Relaxed structures: Fe2Pd7

In Fe2Pd7, the spins of the Fe atoms were started parallel, alternating in sign from one plane of Fe to the next, or absent. Indices refer to the conventional cell of the ordered crystal (Fmmm). On the cubic axes of the simpler crystal in which Fe and Pd aren't told apart, (010) is of the type {100}, (100) is of the type {100} and (110) is of the type {310}. The atoms, the lattice and the sizes of the moments relaxed in each state.

Fe2Pd7 (Fmmm), spins alternating (010) planes, relaxed in PBEsol (VASP):
{"group": "Fmmm", "cell": {"a": 3.851, "b": 11.282, "c": 11.608}, "sites": [["Fe", "8i", 0, 0, 0.3362], ["Pd", "4a", 0, 0, 0], ["Pd", "8h", 0, 0.1647, 0.5], ["Pd", "16m", 0, 0.1592, 0.1697]]}

Fe2Pd7 (Fmmm), spins alternating (100) planes, relaxed in PBEsol (VASP):
{"group": "Fmmm", "cell": {"a": 3.876, "b": 11.136, "c": 11.705}, "sites": [["Fe", "8i", 0, 0, 0.3385], ["Pd", "4a", 0, 0, 0], ["Pd", "8h", 0, 0.1646, 0.5], ["Pd", "16m", 0, 0.1584, 0.1703]]}

Fe2Pd7 (Fmmm), spins alternating (110) planes, relaxed in PBEsol (VASP):
{"group": "Fmmm", "cell": {"a": 3.892, "b": 11.135, "c": 11.661}, "sites": [["Fe", "8i", 0, 0, 0.3389], ["Pd", "4a", 0, 0, 0], ["Pd", "8h", 0, 0.1649, 0.5], ["Pd", "16m", 0, 0.1583, 0.1704]]}

Fe2Pd7 (Fmmm), no spin, relaxed in PBEsol (VASP):
{"group": "Fmmm", "cell": {"a": 3.737, "b": 11.423, "c": 11.487}, "sites": [["Fe", "8i", 0, 0, 0.3177], ["Pd", "4a", 0, 0, 0], ["Pd", "8h", 0, 0.1625, 0.5], ["Pd", "16m", 0, 0.1602, 0.1681]]}
